Relaxed structures: F-43m CdSe(110) on F-43m ZnTe(110)

1 cell of CdSe(110) on 1 of ZnTe(110), with [1-10] along [1-10]; the film is strained by −0.4% and −0.4% in the plane and +0.4% along its normal. The learned potential PET-MAD placed the film on the substrate, for up to three pairs of terminations. DFT then relaxed up to 6 Å on each side of the interface, with the rest of the substrate held and the rest of the film rigid, and the same atoms of each slab alone.

The strained slab of F-43m CdSe(110) alone (11 Cd and 11 Se atoms), relaxed in r2SCAN+rVV10:
22
Lattice="4.303 0 0 0 6.0853 0 0 0 35.84" pbc="T T F"
Se 0.018 1.135 6.892
Cd 2.169 2.356 7.626
Cd 0.017 5.864 9.13
Se 2.167 4.327 9.303
Se 0.013 1.254 11.376
Cd 2.166 2.79 11.464
Se 2.162 4.342 13.58
Cd 0.01 5.877 13.581
Se 0.01 1.3 15.75
Cd 2.162 2.834 15.751
Se 2.162 4.342 17.919
Cd 0.01 5.877 17.92
Se 0.01 1.3 20.089
Cd 2.162 2.834 20.09
Se 2.162 4.342 22.259
Cd 0.01 5.877 22.259
Cd 2.166 2.793 24.376
Se 0.013 1.254 24.463
Se 2.167 4.331 26.537
Cd 0.017 5.865 26.71
Cd 2.168 2.354 28.214
Se 0.017 1.131 28.948
